Relaxed structures from a DFT study of the reaction O-Si(nPr)Cl2* + H2O → O-SiCl2(OH)* + C3H8 (co-reactant's ligand exchange; following O-H* + Si(nPr)Cl3 → O-Si(nPr)Cl2* + HCl; the grafted Si is bonded to one O of the surface) on α-cristobalite SiO2(101) with 4.9 single silanols per nm²

They can include metastable forms and reference structures, such as a clean host or a free molecule. Learned potentials proposed many of the starting structures, and made any amorphous part.

A slab (C3Cl2H24O65Si33), relaxed in r2SCAN+rVV10 with the first 40 atoms held:
127
Lattice="12.8567 0 0 -2.0524 12.6918 0 0 0 27.5" pbc="T T F"
H 7.08 2.814 6
H 3.353 5.987 6
H -0.375 9.16 6
H 8.755 12.333 6
H 1.73 0.184 6.474
H 10.859 3.357 6.474
H 7.132 6.53 6.474
H 3.405 9.703 6.474
O 5.86 1.102 7.332
O 2.133 4.275 7.332
O 11.262 7.448 7.332
O 7.535 10.621 7.332
Si 6.589 2.542 7.355
Si 2.862 5.715 7.355
Si -0.866 8.888 7.355
Si 8.264 12.061 7.355
Si 2.254 0.295 7.843
O 9.267 0.518 7.773
Si 11.383 3.467 7.843
O 5.539 3.691 7.773
Si 7.656 6.64 7.843
O 1.812 6.864 7.773
Si 3.929 9.813 7.843
O 10.941 10.037 7.773
O 0 2.816 7.898
O 9.129 5.989 7.898
O 5.402 9.162 7.898
O 1.675 12.335 7.898
Si 5.232 0.017 8.345
O 2.383 1.84 8.29
Si 1.505 3.19 8.345
O 11.512 5.013 8.29
Si 10.634 6.363 8.345
O 7.785 8.186 8.29
Si 6.907 9.536 8.345
O 4.058 11.358 8.29
O 7.806 2.577 8.414
O 4.078 5.75 8.414
O 0.351 8.923 8.414
O 9.481 12.096 8.414
Si 9.1 1.718 8.846
Si 5.382 4.894 8.849
Si 10.775 11.237 8.85
O 10.41 2.667 8.866
O 6.682 5.85 8.863
Si 1.651 8.064 8.852
O 2.951 9.023 8.864
O -0.774 12.189 8.866
O 5.252 0.639 9.84
O 1.512 3.784 9.848
O 10.691 7.016 9.816
O 6.948 10.189 9.817
O 8.837 1.146 10.327
O 1.479 7.48 10.35
O 10.549 10.652 10.338
O 5.221 4.325 10.354
O 9.346 5.267 11.208
O 5.52 8.494 11.199
Si 4.652 0.4 11.316
Si 0.924 3.567 11.335
Si 10.056 6.719 11.263
Si 6.301 9.911 11.262
O 1.759 11.707 11.299
O 0.18 2.139 11.434
O 8.983 7.873 11.615
O 5.274 11.095 11.633
O 3.665 1.619 11.708
O -0.088 4.773 11.688
Si 9.424 1.292 11.827
O 10.887 0.617 11.86
Si 5.773 4.545 11.862
Si 1.989 7.688 11.874
Si 11.064 10.814 11.861
O -0.313 10.178 12.001
O 7.242 3.923 12.071
O 3.464 7.077 12.098
O 9.6 2.846 12.243
O 5.874 6.108 12.245
O 2.095 9.26 12.24
Si 8.799 4.24 12.343
Si 5.007 7.466 12.347
Si 1.206 10.598 12.331
O -1.67 12.36 12.304
O 5.824 0.375 12.426
Si 12.353 1.027 12.402
O 2.141 3.644 12.406
O 11.215 6.777 12.388
O 7.473 9.898 12.376
Si 8.771 9.013 12.745
O 8.415 0.536 12.832
Si 3.467 2.806 12.783
O 4.752 3.772 12.848
Si -0.324 5.933 12.8
O 10.062 9.988 12.83
Si 5.103 12.214 12.797
O 0.956 6.924 12.852
O 9.012 4.933 13.805
O 5.197 8.164 13.807
O 1.326 11.228 13.821
O 12.191 1.526 13.918
H 9.908 4.88 14.165
O -0.673 5.304 14.249
H 6.1 8.183 14.154
O 8.431 8.305 14.173
O 4.942 11.528 14.249
O 3.146 2.234 14.28
H 8.739 7.399 14.291
H 4.793 10.577 14.293
H -0.067 2.134 14.388
H 3.694 1.552 14.69
H -0.05 4.672 14.653
H -1.266 12.119 14.805
H 1.782 2.959 15.078
O 0.887 3.272 15.338
Si 1.328 10.902 15.404
H -0.741 9.704 15.467
H 9.744 10.579 15.545
Cl 2.581 9.331 15.772
C -1.325 11.762 15.836
C -0.372 10.574 16.028
H 9.429 12.26 15.974
C 10.086 11.41 16.163
H 0.808 3.116 16.283
Cl 2.128 12.573 16.318
H -0.992 12.595 16.465
H -0.33 10.265 17.077
H 9.978 11.114 17.209

A slab (C3Cl2H24O65Si33), relaxed in r2SCAN+rVV10 with the first 40 atoms held:
127
Lattice="12.8567 0 0 -2.0524 12.6918 0 0 0 27.5" pbc="T T F"
H 7.08 2.814 6
H 3.353 5.987 6
H -0.375 9.16 6
H 8.755 12.333 6
H 1.73 0.184 6.474
H 10.859 3.357 6.474
H 7.132 6.53 6.474
H 3.405 9.703 6.474
O 5.86 1.102 7.332
O 2.133 4.275 7.332
O 11.262 7.448 7.332
O 7.535 10.621 7.332
Si 6.589 2.542 7.355
Si 2.862 5.715 7.355
Si -0.866 8.888 7.355
Si 8.264 12.061 7.355
Si 2.254 0.295 7.843
O 9.267 0.518 7.773
Si 11.383 3.467 7.843
O 5.539 3.691 7.773
Si 7.656 6.64 7.843
O 1.812 6.864 7.773
Si 3.929 9.813 7.843
O 10.941 10.037 7.773
O 0 2.816 7.898
O 9.129 5.989 7.898
O 5.402 9.162 7.898
O 1.675 12.335 7.898
Si 5.232 0.017 8.345
O 2.383 1.84 8.29
Si 1.505 3.19 8.345
O 11.512 5.013 8.29
Si 10.634 6.363 8.345
O 7.785 8.186 8.29
Si 6.907 9.536 8.345
O 4.058 11.358 8.29
O 7.806 2.577 8.414
O 4.078 5.75 8.414
O 0.351 8.923 8.414
O 9.481 12.096 8.414
Si 9.102 1.721 8.84
Si 10.774 11.236 8.847
O 10.412 2.668 8.866
Si 5.383 4.892 8.851
O 6.68 5.853 8.862
Si 1.651 8.064 8.854
O 2.95 9.024 8.863
O -0.776 12.19 8.869
O 5.25 0.634 9.843
O 1.489 3.779 9.849
O 10.694 7.039 9.804
O 6.934 10.201 9.813
O 8.861 1.14 10.322
O 5.246 4.299 10.348
O 10.541 10.646 10.333
O 1.489 7.477 10.352
O 9.389 5.288 11.212
O 5.542 8.517 11.236
Si 4.666 0.413 11.331
Si 10.082 6.748 11.26
Si 6.312 9.937 11.274
O 1.778 11.715 11.336
Si 0.962 3.604 11.363
O 0.235 2.164 11.532
O 8.997 7.889 11.618
O 3.681 1.631 11.726
O -0.07 4.789 11.718
O 5.296 11.124 11.666
Si 9.46 1.314 11.808
Si 5.818 4.533 11.849
Si 11.09 10.783 11.844
O 10.924 0.624 11.865
Si 2.02 7.68 11.872
O -0.287 10.147 11.946
O 7.296 3.923 12.057
O 3.495 7.066 12.079
O 9.664 2.863 12.213
O 5.915 6.103 12.191
O 2.129 9.255 12.232
Si 8.848 4.253 12.34
Si 1.22 10.578 12.328
O -1.633 12.331 12.293
O 5.849 0.395 12.431
Si 12.404 0.994 12.39
O 2.221 3.716 12.368
O 11.257 6.833 12.362
Si 5.039 7.449 12.351
O 7.514 9.947 12.356
Si 8.781 9.032 12.743
O 8.46 0.576 12.831
Si 3.501 2.831 12.799
Si -0.31 5.963 12.821
O 10.096 9.98 12.84
Si 5.141 12.261 12.816
O 4.817 3.762 12.852
O 0.992 6.929 12.863
O 9.073 4.917 13.81
O 5.219 8.077 13.835
O 1.275 11.168 13.84
O 12.337 1.497 13.949
H 9.987 4.926 14.135
H 6.125 8.163 14.163
O 8.383 8.351 14.167
O 3.14 2.294 14.287
O -0.71 5.373 14.263
O 5.067 11.646 14.302
H 8.791 7.508 14.391
H -0.749 8.849 14.437
H 11.806 0.962 14.545
H 4.569 10.84 14.477
H 3.665 1.61 14.717
H -0.093 4.736 14.721
H 0.346 2.75 14.927
H 1.691 3.387 15.22
O 0.745 3.512 15.381
Si 1.38 10.807 15.411
C -0.555 8.739 15.509
H 0.283 8.043 15.599
Cl 2.925 9.483 15.672
H 10.831 7.175 15.759
H -0.974 10.83 15.95
H 10.212 8.807 16.089
C -0.17 10.101 16.108
C 11.076 8.148 16.191
Cl 1.893 12.551 16.373
H -0.042 10.016 17.193
H 11.261 7.996 17.257

A slab (C3Cl2H24O65Si33), relaxed in r2SCAN+rVV10 with the first 40 atoms held:
127
Lattice="12.8567 0 0 -2.0524 12.6918 0 0 0 27.5" pbc="T T F"
H 7.08 2.814 6
H 3.353 5.987 6
H -0.375 9.16 6
H 8.755 12.333 6
H 1.73 0.184 6.474
H 10.859 3.357 6.474
H 7.132 6.53 6.474
H 3.405 9.703 6.474
O 5.86 1.102 7.332
O 2.133 4.275 7.332
O 11.262 7.448 7.332
O 7.535 10.621 7.332
Si 6.589 2.542 7.355
Si 2.862 5.715 7.355
Si -0.866 8.888 7.355
Si 8.264 12.061 7.355
Si 2.254 0.295 7.843
O 9.267 0.518 7.773
Si 11.383 3.467 7.843
O 5.539 3.691 7.773
Si 7.656 6.64 7.843
O 1.812 6.864 7.773
Si 3.929 9.813 7.843
O 10.941 10.037 7.773
O 0 2.816 7.898
O 9.129 5.989 7.898
O 5.402 9.162 7.898
O 1.675 12.335 7.898
Si 5.232 0.017 8.345
O 2.383 1.84 8.29
Si 1.505 3.19 8.345
O 11.512 5.013 8.29
Si 10.634 6.363 8.345
O 7.785 8.186 8.29
Si 6.907 9.536 8.345
O 4.058 11.358 8.29
O 7.806 2.577 8.414
O 4.078 5.75 8.414
O 0.351 8.923 8.414
O 9.481 12.096 8.414
Si 9.102 1.72 8.845
Si 5.381 4.894 8.845
O 10.409 2.671 8.865
O 6.68 5.851 8.862
Si 1.65 8.062 8.854
O 2.95 9.022 8.865
Si 10.775 11.24 8.855
O -0.769 12.184 8.866
O 5.254 0.611 9.849
O 1.558 3.799 9.84
O 10.682 7.011 9.819
O 6.918 10.195 9.816
O 8.856 1.148 10.329
O 5.216 4.305 10.338
O 1.466 7.471 10.348
O 10.537 10.708 10.365
O 0.158 2.075 11.234
O 9.269 5.307 11.212
O 5.481 8.525 11.224
Si 4.642 0.392 11.323
Si 0.907 3.507 11.286
Si 10.036 6.731 11.265
Si 6.269 9.939 11.266
O 1.771 11.684 11.355
O -0.134 4.698 11.618
O 9.003 7.917 11.617
O 3.648 1.62 11.66
O 5.256 11.132 11.652
Si 9.419 1.332 11.834
O 10.881 0.665 11.929
Si 5.736 4.544 11.852
Si 1.955 7.642 11.883
Si 11.037 10.856 11.897
O -0.344 10.21 12.022
O 7.197 3.911 12.096
O 3.443 7.066 12.107
O 9.584 2.892 12.224
O 5.857 6.112 12.198
Si 8.749 4.266 12.346
O 2.023 9.208 12.285
O 5.803 0.403 12.446
Si 12.378 1.091 12.365
O 2.055 3.538 12.434
O 11.207 6.735 12.382
Si 4.987 7.464 12.351
O 7.458 9.935 12.36
Si 1.182 10.577 12.369
O -1.694 12.39 12.399
Si -0.352 5.835 12.75
Si 8.745 9.047 12.747
O 8.398 0.59 12.834
Si 3.435 2.774 12.774
O 4.679 3.798 12.819
O 0.933 6.819 12.831
Si 5.097 12.26 12.812
O 10.036 10.02 12.861
O 12.388 1.897 13.759
O 8.967 4.948 13.812
O 5.189 8.112 13.826
O 1.303 11.168 13.879
H 6.1 8.177 14.144
H 9.866 4.887 14.165
O -0.701 5.119 14.17
O 8.345 8.332 14.154
O 3.256 2.122 14.262
H -0.442 4.191 14.257
H 8.715 7.461 14.333
H -0.774 8.774 14.347
O 4.991 11.615 14.285
H 4.635 10.727 14.397
H 0.03 1.611 14.566
H 3.991 1.599 14.601
H 1.891 1.783 15.379
C -0.586 8.646 15.418
Si 1.348 10.726 15.433
H 0.265 7.965 15.504
H 10.807 7.062 15.62
Cl 2.871 9.389 15.708
O 1.051 1.589 15.837
H -1.038 10.727 15.855
H 10.182 8.677 16.003
C -0.233 10.004 16.044
C 11.05 8.022 16.082
H 1.238 0.841 16.41
Cl 1.816 12.423 16.505
H 11.239 7.836 17.142
H -0.153 9.907 17.132

A slab (C3Cl2H24O65Si33), relaxed in r2SCAN+rVV10 with the first 40 atoms held:
127
Lattice="12.8567 0 0 -2.0524 12.6918 0 0 0 27.5" pbc="T T F"
H 7.08 2.814 6
H 3.353 5.987 6
H -0.375 9.16 6
H 8.755 12.333 6
H 1.73 0.184 6.474
H 10.859 3.357 6.474
H 7.132 6.53 6.474
H 3.405 9.703 6.474
O 5.86 1.102 7.332
O 2.133 4.275 7.332
O 11.262 7.448 7.332
O 7.535 10.621 7.332
Si 6.589 2.542 7.355
Si 2.862 5.715 7.355
Si -0.866 8.888 7.355
Si 8.264 12.061 7.355
Si 2.254 0.294 7.843
O 9.266 0.518 7.774
Si 11.383 3.467 7.843
O 5.539 3.691 7.774
Si 7.656 6.64 7.843
O 1.812 6.864 7.774
Si 3.929 9.813 7.843
O 10.942 10.037 7.774
O 0 2.816 7.898
O 9.129 5.989 7.898
O 5.402 9.162 7.898
O 1.675 12.335 7.898
Si 5.232 0.017 8.345
O 2.383 1.84 8.29
Si 1.505 3.19 8.345
O 11.512 5.013 8.29
Si 10.634 6.363 8.345
O 7.785 8.186 8.29
Si 6.907 9.536 8.345
O 4.058 11.358 8.29
O 7.806 2.577 8.414
O 4.078 5.75 8.414
O 0.351 8.923 8.414
O 9.48 12.096 8.414
Si 9.107 1.719 8.848
Si 10.774 11.237 8.846
O 10.409 2.675 8.864
Si 5.38 4.892 8.851
O 6.679 5.85 8.863
Si 1.651 8.064 8.852
O 2.95 9.024 8.864
O -0.774 12.187 8.867
O 5.242 0.634 9.844
O 1.51 3.828 9.826
O 10.681 7.014 9.819
O 6.922 10.193 9.817
O 8.918 1.135 10.337
O 5.214 4.3 10.347
O 1.483 7.478 10.348
O 10.531 10.649 10.33
O 9.273 5.33 11.233
Si 4.644 0.401 11.323
O 0.183 2.144 11.335
Si 0.901 3.592 11.298
Si 10.04 6.753 11.271
O 5.523 8.524 11.261
Si 6.294 9.947 11.279
O 1.768 11.697 11.321
O 9.006 7.943 11.614
O 3.639 1.609 11.711
O -0.129 4.777 11.665
O 5.278 11.139 11.658
Si 9.462 1.34 11.849
Si 11.079 10.817 11.839
Si 5.756 4.526 11.859
Si 1.994 7.671 11.873
O 10.926 0.686 12.022
O -0.309 10.148 11.95
O 7.222 3.898 12.082
O 3.469 7.065 12.1
O 9.619 2.905 12.211
O 5.872 6.094 12.208
O -1.605 12.369 12.243
O 2.096 9.242 12.254
Si 1.197 10.574 12.324
O 5.813 0.397 12.434
Si 12.454 1.05 12.384
O 2.121 3.668 12.361
Si 8.769 4.268 12.353
O 11.203 6.782 12.393
Si 5.013 7.451 12.367
O 7.49 9.967 12.366
Si 8.776 9.076 12.748
O 8.416 0.608 12.829
Si 3.423 2.811 12.767
O 4.721 3.765 12.847
Si -0.339 5.925 12.799
O 0.959 6.9 12.842
O 10.079 10.038 12.846
Si 5.117 12.275 12.811
O 8.978 4.92 13.831
O 1.258 11.184 13.83
O 12.538 1.615 13.901
O 5.192 8.067 13.858
H 9.859 4.813 14.215
O -0.665 5.302 14.249
H 6.099 8.177 14.175
O 8.387 8.382 14.168
H 0.555 1.736 14.284
O 3.019 2.26 14.255
O 5.035 11.648 14.292
H 8.827 7.559 14.402
H -0.812 8.846 14.404
H 4.557 10.827 14.45
H 3.56 1.599 14.706
H 0.067 4.863 14.739
H 2.039 3.609 15.19
Si 1.323 10.822 15.403
H 0.267 8.062 15.538
C -0.592 8.735 15.471
O 1.475 4.299 15.577
H 10.84 7.129 15.74
Cl 2.874 9.513 15.709
H 2.07 5.034 15.755
H -1.046 10.822 15.896
H 10.19 8.743 16.106
C -0.235 10.104 16.069
C 11.072 8.104 16.177
Cl 1.801 12.577 16.371
H 11.288 7.946 17.236
H -0.122 10.025 17.157

A slab (C3Cl2H22O64Si33), relaxed in r2SCAN+rVV10 with the first 40 atoms held:
124
Lattice="12.8567 0 0 -2.0524 12.6918 0 0 0 27.5" pbc="T T F"
H 7.08 2.814 6
H 3.353 5.987 6
H -0.375 9.16 6
H 8.755 12.333 6
H 1.73 0.184 6.474
H 10.859 3.357 6.474
H 7.132 6.53 6.474
H 3.405 9.703 6.474
O 5.86 1.102 7.332
O 2.133 4.275 7.332
O 11.262 7.448 7.332
O 7.535 10.621 7.332
Si 6.589 2.542 7.355
Si 2.862 5.715 7.355
Si -0.866 8.888 7.355
Si 8.264 12.061 7.355
Si 2.254 0.294 7.843
O 9.266 0.518 7.774
Si 11.383 3.467 7.843
O 5.539 3.691 7.774
Si 7.656 6.64 7.843
O 1.812 6.864 7.774
Si 3.929 9.813 7.843
O 10.942 10.037 7.774
O 0 2.816 7.898
O 9.129 5.989 7.898
O 5.402 9.162 7.898
O 1.675 12.335 7.898
Si 5.232 0.017 8.345
O 2.383 1.84 8.29
Si 1.505 3.19 8.345
O 11.512 5.013 8.29
Si 10.634 6.363 8.345
O 7.785 8.186 8.29
Si 6.907 9.536 8.345
O 4.058 11.358 8.29
O 7.806 2.577 8.414
O 4.078 5.75 8.414
O 0.351 8.923 8.414
O 9.48 12.096 8.414
Si 9.102 1.718 8.849
Si 1.65 8.066 8.85
Si 10.777 11.241 8.848
O 10.409 2.67 8.865
Si 5.378 4.894 8.85
O 6.682 5.847 8.864
O 2.953 9.02 8.865
O -0.772 12.191 8.865
O 5.258 0.632 9.843
O 1.538 3.802 9.838
O 10.659 6.987 9.835
O 6.968 10.168 9.822
O 8.87 1.138 10.335
O 5.179 4.328 10.347
O 1.448 7.497 10.349
O 10.563 10.675 10.343
O 5.514 8.485 11.224
Si 4.647 0.385 11.315
O 0.141 2.114 11.299
Si 0.92 3.531 11.3
O 9.297 5.265 11.268
Si 10.034 6.704 11.295
Si 6.32 9.889 11.265
O 1.799 11.664 11.292
O -0.116 4.724 11.65
O 5.299 11.091 11.595
O 3.647 1.588 11.698
O 8.996 7.878 11.675
Si 9.429 1.293 11.845
O 10.899 0.639 11.945
Si 5.72 4.515 11.862
Si 1.988 7.67 11.864
Si 11.085 10.829 11.863
O 7.182 3.852 12.018
O 3.457 7.037 12.028
O -0.296 10.183 12
O 9.57 2.846 12.271
O 5.848 6.072 12.273
Si 4.992 7.436 12.35
O 2.095 9.228 12.292
Si 1.225 10.584 12.343
O -1.648 12.37 12.335
O 5.822 0.359 12.431
Si 12.404 1.049 12.371
O 2.087 3.558 12.414
Si 8.713 4.216 12.362
O 11.216 6.705 12.404
O 7.474 9.877 12.391
O 8.416 0.51 12.833
Si 3.426 2.747 12.816
O 4.694 3.749 12.84
Si -0.3 5.88 12.763
O 0.964 6.882 12.84
Si 8.796 9.036 12.798
O 10.078 10.016 12.823
Si 5.105 12.192 12.76
O 5.225 8.056 13.833
O 1.34 11.251 13.816
O 12.504 1.632 13.879
O 8.777 4.847 13.854
H 12.378 2.572 14.041
H 4.997 8.979 14.003
O 4.94 11.333 14.13
O -0.515 5.13 14.199
H 9.63 5.118 14.206
O 3.16 2.141 14.29
O 8.648 8.424 14.286
H 7.82 7.973 14.481
H 3.891 1.741 14.771
H -1.46 10.275 14.86
H 4.504 11.74 14.887
H -0.05 5.483 14.96
H 9.736 12.102 15.268
H 1.367 0.015 15.386
Si 1.21 11.267 15.417
C -1.53 10.751 15.842
H 9.173 10.548 15.899
C 9.928 11.326 16.013
C -0.44 11.825 15.994
Cl 1.729 9.416 16.124
Cl 2.675 12.573 16.13
H -1.355 9.955 16.572
H 9.811 11.781 17
H -0.375 12.171 17.03

A slab (Cl2H16O65Si33), relaxed in r2SCAN+rVV10 with the first 40 atoms held:
116
Lattice="12.8567 0 0 -2.0524 12.6918 0 0 0 27.5" pbc="T T F"
H 7.08 2.814 6
H 3.353 5.987 6
H -0.375 9.16 6
H 8.755 12.333 6
H 1.73 0.184 6.474
H 10.859 3.357 6.474
H 7.132 6.53 6.474
H 3.405 9.703 6.474
O 5.86 1.102 7.332
O 2.133 4.275 7.332
O 11.262 7.448 7.332
O 7.535 10.621 7.332
Si 6.589 2.542 7.355
Si 2.862 5.715 7.355
Si -0.866 8.888 7.355
Si 8.264 12.061 7.355
Si 2.254 0.295 7.843
O 9.267 0.518 7.773
Si 11.383 3.467 7.843
O 5.539 3.691 7.773
Si 7.656 6.64 7.843
O 1.812 6.864 7.773
Si 3.929 9.813 7.843
O 10.941 10.037 7.773
O 0 2.816 7.898
O 9.129 5.989 7.898
O 5.402 9.162 7.898
O 1.675 12.335 7.898
Si 5.232 0.017 8.345
O 2.383 1.84 8.29
Si 1.505 3.19 8.345
O 11.512 5.013 8.29
Si 10.634 6.363 8.345
O 7.785 8.186 8.29
Si 6.907 9.536 8.345
O 4.058 11.358 8.29
O 7.806 2.577 8.414
O 4.078 5.75 8.414
O 0.351 8.923 8.414
O 9.481 12.096 8.414
Si 10.773 11.237 8.847
Si 9.108 1.72 8.851
O 10.409 2.676 8.863
Si 5.379 4.893 8.853
O 6.68 5.849 8.863
Si 1.65 8.064 8.854
O 2.951 9.023 8.865
O -0.772 12.184 8.867
O 5.24 0.635 9.838
O 1.538 3.818 9.83
O 10.676 7.011 9.818
O 6.922 10.183 9.824
O 10.503 10.66 10.329
O 8.936 1.144 10.351
O 5.202 4.323 10.354
O 1.468 7.488 10.353
O 9.252 5.303 11.205
O 5.501 8.493 11.232
Si 4.615 0.401 11.306
O 0.161 2.101 11.257
Si 0.901 3.542 11.283
Si 10.018 6.729 11.258
Si 6.287 9.907 11.276
O 1.783 11.671 11.313
O -0.146 4.724 11.627
O 8.979 7.911 11.608
O 3.608 1.603 11.675
O 5.265 11.097 11.668
Si 11.054 10.805 11.841
Si 9.451 1.348 11.874
Si 5.705 4.526 11.882
Si 1.951 7.666 11.89
O -0.332 10.145 11.905
O 10.919 0.723 12.098
O 7.18 3.912 12.103
O 3.433 7.074 12.113
O 9.564 2.908 12.268
O 5.821 6.09 12.27
O 2.046 9.229 12.299
Si 1.162 10.574 12.324
O -1.634 12.353 12.27
O 5.809 0.423 12.401
Si 12.471 1.059 12.381
O 2.064 3.59 12.403
Si 8.726 4.284 12.356
O 11.181 6.744 12.38
Si 4.975 7.46 12.373
O 7.462 9.919 12.385
O 8.405 0.567 12.827
Si 3.392 2.755 12.804
O 4.671 3.744 12.841
Si -0.367 5.869 12.753
O 0.915 6.853 12.829
Si 8.764 9.035 12.756
O 10.052 10.012 12.833
Si 5.084 12.268 12.766
O 8.939 4.993 13.809
O 5.172 8.163 13.83
O 1.156 11.214 13.802
O -0.179 1.723 13.852
H 9.835 4.935 14.17
O -0.734 5.18 14.181
H 6.066 8.125 14.195
O 8.408 8.317 14.171
H 0.692 1.615 14.256
O 3.064 2.122 14.254
H 8.739 7.422 14.309
O 4.825 11.643 14.254
H -0.313 4.34 14.394
H 4.911 10.691 14.374
H 3.719 1.567 14.709
H 3.447 12.519 15.171
Si 1.517 11.493 15.337
O 4.597 0.051 15.471
Cl 2.327 9.81 16.134
Cl -0.176 12.018 16.309

A slab (Cl2H16O65Si33), relaxed in r2SCAN+rVV10 with the first 40 atoms held:
116
Lattice="12.8567 0 0 -2.0524 12.6918 0 0 0 27.5" pbc="T T F"
H 7.08 2.814 6
H 3.353 5.987 6
H -0.375 9.16 6
H 8.755 12.333 6
H 1.73 0.184 6.474
H 10.859 3.357 6.474
H 7.132 6.53 6.474
H 3.405 9.703 6.474
O 5.86 1.102 7.332
O 2.133 4.275 7.332
O 11.262 7.448 7.332
O 7.535 10.621 7.332
Si 6.589 2.542 7.355
Si 2.862 5.715 7.355
Si -0.866 8.888 7.355
Si 8.264 12.061 7.355
Si 2.254 0.295 7.843
O 9.267 0.518 7.773
Si 11.383 3.467 7.843
O 5.539 3.691 7.773
Si 7.656 6.64 7.843
O 1.812 6.864 7.773
Si 3.929 9.813 7.843
O 10.941 10.037 7.773
O 0 2.816 7.898
O 9.129 5.989 7.898
O 5.402 9.162 7.898
O 1.675 12.335 7.898
Si 5.232 0.017 8.345
O 2.383 1.84 8.29
Si 1.505 3.19 8.345
O 11.512 5.013 8.29
Si 10.634 6.363 8.345
O 7.785 8.186 8.29
Si 6.907 9.536 8.345
O 4.058 11.358 8.29
O 7.806 2.577 8.414
O 4.078 5.75 8.414
O 0.351 8.923 8.414
O 9.481 12.096 8.414
Si 9.11 1.722 8.847
Si 1.646 8.063 8.845
O 10.409 2.68 8.861
Si 5.379 4.893 8.854
O 6.679 5.85 8.863
O 2.951 9.017 8.869
Si 10.775 11.237 8.85
O -0.772 12.185 8.866
O 1.544 3.834 9.821
O 10.685 7.019 9.814
O 6.897 10.157 9.838
O 5.257 0.612 9.85
O 8.952 1.15 10.343
O 1.416 7.462 10.326
O 10.534 10.667 10.341
O 5.199 4.326 10.358
O 0.188 2.083 11.219
O 9.217 5.341 11.183
Si 10.014 6.747 11.249
Si 4.645 0.372 11.324
Si 0.905 3.534 11.266
O 5.484 8.528 11.334
Si 6.287 9.941 11.316
O 1.792 11.649 11.322
O -0.162 4.692 11.623
O 8.998 7.945 11.599
O 3.626 1.578 11.671
O 5.299 11.153 11.703
Si 1.923 7.608 11.85
Si 9.466 1.387 11.861
Si 5.705 4.52 11.886
Si 11.068 10.816 11.86
O 3.404 6.994 12.015
O -0.317 10.156 11.96
O 10.93 0.752 12.096
O 7.182 3.913 12.1
O 9.6 2.958 12.218
Si 8.726 4.307 12.335
O 5.808 6.086 12.285
O 2.054 9.168 12.271
Si 1.2 10.538 12.326
O -1.626 12.365 12.289
Si 12.483 1.075 12.367
O 2.074 3.584 12.381
O 11.175 6.726 12.375
Si 4.914 7.424 12.37
O 7.481 9.932 12.401
O 5.795 0.38 12.456
Si -0.385 5.836 12.749
O 8.404 0.665 12.819
Si 3.394 2.739 12.778
O 4.673 3.725 12.844
O 0.907 6.81 12.818
Si 8.779 9.046 12.769
O 10.064 10.028 12.848
Si 5.129 12.307 12.846
O -0.154 1.783 13.819
O 8.936 5.016 13.79
O 1.325 11.113 13.844
O 4.908 8.04 13.889
H 0.738 1.724 14.187
O 3.015 2.103 14.227
H 9.827 4.95 14.161
O -0.743 5.141 14.176
O 8.454 8.305 14.175
H -0.397 4.255 14.334
H 8.715 7.381 14.261
H 5.767 8.236 14.285
O 5.115 11.744 14.343
H 3.61 1.476 14.648
H 3.604 9.106 14.734
H 4.468 11.093 14.661
O 3.302 9.902 15.211
Si 1.778 10.446 15.246
Cl 0.486 8.966 15.741
Cl 1.75 11.94 16.613

A slab (Cl2H16O65Si33), relaxed in r2SCAN+rVV10 with the first 40 atoms held:
116
Lattice="12.8567 0 0 -2.0524 12.6918 0 0 0 27.5" pbc="T T F"
H 7.08 2.814 6
H 3.353 5.987 6
H -0.375 9.16 6
H 8.755 12.333 6
H 1.73 0.184 6.474
H 10.859 3.357 6.474
H 7.132 6.53 6.474
H 3.405 9.703 6.474
O 5.86 1.102 7.332
O 2.133 4.275 7.332
O 11.262 7.448 7.332
O 7.535 10.621 7.332
Si 6.589 2.542 7.355
Si 2.862 5.715 7.355
Si -0.866 8.888 7.355
Si 8.264 12.061 7.355
Si 2.254 0.295 7.843
O 9.267 0.518 7.773
Si 11.383 3.467 7.843
O 5.539 3.691 7.773
Si 7.656 6.64 7.843
O 1.812 6.864 7.773
Si 3.929 9.813 7.843
O 10.941 10.037 7.773
O 0 2.816 7.898
O 9.129 5.989 7.898
O 5.402 9.162 7.898
O 1.675 12.335 7.898
Si 5.232 0.017 8.345
O 2.383 1.84 8.29
Si 1.505 3.19 8.345
O 11.512 5.013 8.29
Si 10.634 6.363 8.345
O 7.785 8.186 8.29
Si 6.907 9.536 8.345
O 4.058 11.358 8.29
O 7.806 2.577 8.414
O 4.078 5.75 8.414
O 0.351 8.923 8.414
O 9.481 12.096 8.414
Si 9.109 1.721 8.85
Si 1.647 8.062 8.849
O 10.409 2.678 8.863
Si 5.378 4.893 8.855
O 6.68 5.848 8.863
O 2.95 9.019 8.866
Si 10.777 11.237 8.851
O -0.773 12.188 8.865
O 5.245 0.632 9.841
O 1.536 3.832 9.822
O 10.671 7.016 9.817
O 6.922 10.164 9.831
O 1.428 7.463 10.332
O 10.549 10.668 10.344
O 8.939 1.156 10.352
O 5.198 4.336 10.363
O 0.134 2.126 11.233
O 9.206 5.347 11.203
Si 4.611 0.407 11.307
Si 0.879 3.564 11.265
Si 9.997 6.76 11.253
O 5.468 8.528 11.284
Si 6.274 9.934 11.288
O 1.754 11.69 11.308
O -0.167 4.747 11.605
O 8.978 7.961 11.593
O 5.28 11.16 11.624
O 3.607 1.622 11.656
Si 9.433 1.386 11.878
Si 5.684 4.549 11.896
Si 1.92 7.645 11.861
Si 11.056 10.841 11.87
O -0.33 10.193 12.024
O 10.899 0.763 12.127
O 7.157 3.936 12.131
O 3.395 7.03 12.06
O 9.552 2.953 12.248
O 2.051 9.214 12.235
O 5.792 6.113 12.288
Si 1.2 10.577 12.337
O -1.651 12.397 12.277
O 5.78 0.415 12.425
Si 12.453 1.102 12.378
O 2.041 3.607 12.387
Si 8.704 4.32 12.358
O 11.154 6.756 12.382
Si 4.913 7.465 12.377
O 7.443 9.937 12.402
Si -0.395 5.877 12.746
O 8.371 0.632 12.831
Si 3.367 2.769 12.778
O 4.643 3.758 12.85
O 0.884 6.866 12.826
Si 8.755 9.064 12.761
O 10.029 10.06 12.841
Si 5.083 12.284 12.769
O -0.175 1.795 13.835
O 8.929 5.026 13.812
O 1.377 11.177 13.836
O 4.968 8.135 13.863
H 0.723 1.745 14.191
O 2.992 2.118 14.219
H 9.83 4.982 14.161
O -0.755 5.164 14.163
H 5.839 8.35 14.219
O 8.437 8.329 14.173
O 4.934 11.485 14.17
H -0.382 4.291 14.33
H 8.693 7.404 14.264
H 3.598 1.51 14.656
H 3.591 9.374 14.786
H 4.725 11.979 14.969
Si 1.821 10.73 15.319
O 2.855 9.517 15.401
Cl 2.578 12.457 16.179
Cl 0.19 10.212 16.393
